Relaxed structures from a DFT study of CH3 adsorbed on bare Ge(100), with buckled dimers (p(2×2))

They can include metastable forms and reference structures, such as a clean host or a free molecule. Learned potentials proposed many of the starting structures, and made any amorphous part.

A slab (CGe56H19, net moment 1 μB), relaxed in r2SCAN+rVV10 with the first 32 atoms held:
76
Lattice="11.3135 0 0 0 11.3135 0 0 0 27" pbc="T T F"
H 3.683 0.842 5.007
H 9.322 0.855 5
H 4.815 1.974 5.007
H 10.459 1.992 5
H 0.855 3.665 5
H 6.498 3.683 5.007
H 1.992 4.802 5
H 7.63 4.815 5.007
H 3.665 6.511 5
H 9.34 6.498 5.007
H 4.802 7.649 5
H 10.472 7.63 5.007
H 0.842 9.34 5.007
H 6.511 9.322 5
H 1.974 10.472 5.007
H 7.649 10.459 5
Ge 2.828 0 5.938
Ge 8.485 0 5.938
Ge 0 2.828 5.938
Ge 5.657 2.828 5.938
Ge 2.828 5.657 5.938
Ge 8.485 5.657 5.938
Ge 0 8.485 5.938
Ge 5.657 8.485 5.938
Ge 1.414 1.414 7.353
Ge 7.071 1.414 7.353
Ge 4.243 4.243 7.353
Ge 9.899 4.243 7.353
Ge 1.414 7.071 7.353
Ge 7.071 7.071 7.353
Ge 4.243 9.899 7.353
Ge 9.899 9.899 7.353
Ge 11.307 0.006 8.762
Ge 8.522 2.792 8.758
Ge 2.789 2.869 8.759
Ge 0.01 5.649 8.759
Ge 5.644 5.67 8.762
Ge 2.875 8.438 8.761
Ge 8.445 8.524 8.76
Ge 5.665 11.303 8.759
Ge 4.229 1.434 10.084
Ge 7.088 4.225 10.083
Ge 9.88 7.085 10.084
Ge 1.44 9.875 10.085
Ge 9.915 1.398 10.252
Ge 1.402 4.271 10.256
Ge 4.261 7.052 10.273
Ge 7.043 9.911 10.256
Ge 2.827 0.006 11.47
Ge 5.621 2.868 11.46
Ge 8.446 5.692 11.461
Ge 11.308 8.488 11.469
Ge 0.01 2.823 11.701
Ge 2.832 5.646 11.733
Ge 5.668 8.481 11.733
Ge 8.491 11.304 11.701
Ge 7.035 1.506 13.009
Ge 9.807 4.278 13.009
Ge 1.564 1.451 13.063
Ge 4.252 4.112 13.06
Ge 7.202 7.061 13.06
Ge 1.452 7.23 13.059
Ge 9.862 9.75 13.063
Ge 4.083 9.86 13.06
Ge 0.689 10.625 13.843
Ge 4.893 0.702 13.85
Ge 10.61 6.42 13.85
Ge 7.882 3.431 14.287
Ge 6.091 5.222 14.257
Ge 3.252 2.43 14.659
Ge 8.883 8.062 14.659
Ge 2.38 8.933 14.667
C 5.63 5.686 16.111
H 4.863 6.461 16.098
H 5.243 4.808 16.629
H 6.511 6.06 16.631

A slab (CGe56H19, net moment 1 μB), relaxed in r2SCAN+rVV10 with the first 32 atoms held:
76
Lattice="11.3135 0 0 0 11.3135 0 0 0 27" pbc="T T F"
H 3.683 0.842 5.007
H 9.322 0.855 5
H 4.815 1.974 5.007
H 10.459 1.992 5
H 0.855 3.665 5
H 6.498 3.683 5.007
H 1.992 4.802 5
H 7.63 4.815 5.007
H 3.665 6.511 5
H 9.34 6.498 5.007
H 4.802 7.649 5
H 10.472 7.63 5.007
H 0.842 9.34 5.007
H 6.511 9.322 5
H 1.974 10.472 5.007
H 7.649 10.459 5
Ge 2.828 0 5.938
Ge 8.485 0 5.938
Ge 0 2.828 5.938
Ge 5.657 2.828 5.938
Ge 2.828 5.657 5.938
Ge 8.485 5.657 5.938
Ge 0 8.485 5.938
Ge 5.657 8.485 5.938
Ge 1.414 1.414 7.353
Ge 7.071 1.414 7.353
Ge 4.243 4.243 7.353
Ge 9.899 4.243 7.353
Ge 1.414 7.071 7.353
Ge 7.071 7.071 7.353
Ge 4.243 9.899 7.353
Ge 9.899 9.899 7.353
Ge 11.302 0.008 8.758
Ge 8.523 2.789 8.759
Ge 2.793 2.864 8.758
Ge 0.007 5.65 8.763
Ge 5.649 5.668 8.759
Ge 2.868 8.447 8.759
Ge 8.439 8.531 8.761
Ge 5.671 11.3 8.762
Ge 4.228 1.429 10.084
Ge 7.087 4.222 10.085
Ge 9.874 7.096 10.085
Ge 1.434 9.884 10.085
Ge 9.909 1.387 10.254
Ge 1.401 4.256 10.253
Ge 4.269 7.061 10.254
Ge 7.053 9.917 10.273
Ge 5.681 2.8 11.46
Ge 8.489 5.651 11.47
Ge 0.006 8.482 11.47
Ge 2.856 11.289 11.461
Ge 8.484 0.006 11.733
Ge 11.305 2.828 11.698
Ge 2.828 5.665 11.698
Ge 5.65 8.487 11.733
Ge 1.501 1.369 13.009
Ge 4.287 4.156 13.009
Ge 7.068 1.548 13.056
Ge 9.757 4.206 13.06
Ge 7.233 7.11 13.062
Ge 1.451 7.213 13.059
Ge 9.86 9.736 13.062
Ge 4.108 9.901 13.057
Ge 6.427 4.955 13.849
Ge 10.625 6.345 13.838
Ge 0.702 10.542 13.849
Ge 5.182 0.473 14.214
Ge 3.412 2.244 14.291
Ge 8.069 3.227 14.655
Ge 8.935 8.035 14.674
Ge 2.429 8.901 14.656
C 2.881 2.776 16.107
H 2.111 3.546 16.056
H 2.492 1.908 16.639
H 3.749 3.165 16.639

A slab (CGe56H19, net moment 1 μB), relaxed in r2SCAN+rVV10 with the first 32 atoms held:
76
Lattice="11.3135 0 0 0 11.3135 0 0 0 27" pbc="T T F"
H 3.683 0.842 5.007
H 9.322 0.855 5
H 4.815 1.974 5.007
H 10.459 1.992 5
H 0.855 3.665 5
H 6.498 3.683 5.007
H 1.992 4.802 5
H 7.63 4.815 5.007
H 3.665 6.511 5
H 9.34 6.498 5.007
H 4.802 7.649 5
H 10.472 7.63 5.007
H 0.842 9.34 5.007
H 6.511 9.322 5
H 1.974 10.472 5.007
H 7.649 10.459 5
Ge 2.828 0 5.938
Ge 8.485 0 5.938
Ge 0 2.828 5.938
Ge 5.657 2.828 5.938
Ge 2.828 5.657 5.938
Ge 8.485 5.657 5.938
Ge 0 8.485 5.938
Ge 5.657 8.485 5.938
Ge 1.414 1.414 7.353
Ge 7.071 1.414 7.353
Ge 4.243 4.243 7.353
Ge 9.899 4.243 7.353
Ge 1.414 7.071 7.353
Ge 7.071 7.071 7.353
Ge 4.243 9.899 7.353
Ge 9.899 9.899 7.353
Ge 11.305 0.011 8.758
Ge 8.525 2.789 8.76
Ge 2.781 2.876 8.761
Ge 0.013 5.644 8.762
Ge 5.646 5.665 8.759
Ge 2.868 8.445 8.76
Ge 8.449 8.521 8.758
Ge 5.663 11.307 8.762
Ge 4.217 1.44 10.084
Ge 7.09 4.229 10.084
Ge 9.882 7.088 10.083
Ge 1.428 9.88 10.084
Ge 9.928 1.403 10.257
Ge 1.396 4.261 10.274
Ge 4.254 7.042 10.257
Ge 7.055 9.915 10.251
Ge 5.661 2.826 11.469
Ge 8.524 5.621 11.46
Ge 0.036 8.445 11.46
Ge 2.83 11.309 11.469
Ge 8.479 0.009 11.7
Ge 11.303 2.833 11.734
Ge 2.824 5.668 11.735
Ge 5.647 8.491 11.7
Ge 7.162 7.035 13.008
Ge 9.936 9.807 13.008
Ge 1.574 1.454 13.06
Ge 7.108 1.564 13.062
Ge 4.203 4.082 13.06
Ge 9.768 4.254 13.061
Ge 1.404 7.203 13.061
Ge 4.093 9.864 13.061
Ge 4.97 0.688 13.847
Ge 6.359 4.893 13.85
Ge 0.764 10.612 13.849
Ge 10.878 6.092 14.26
Ge 9.085 7.885 14.289
Ge 3.277 2.38 14.671
Ge 8.086 3.252 14.658
Ge 2.405 8.885 14.658
H 0.814 4.85 16.082
C 0.041 5.62 16.109
H 10.482 5.233 16.635
H 0.425 6.496 16.631
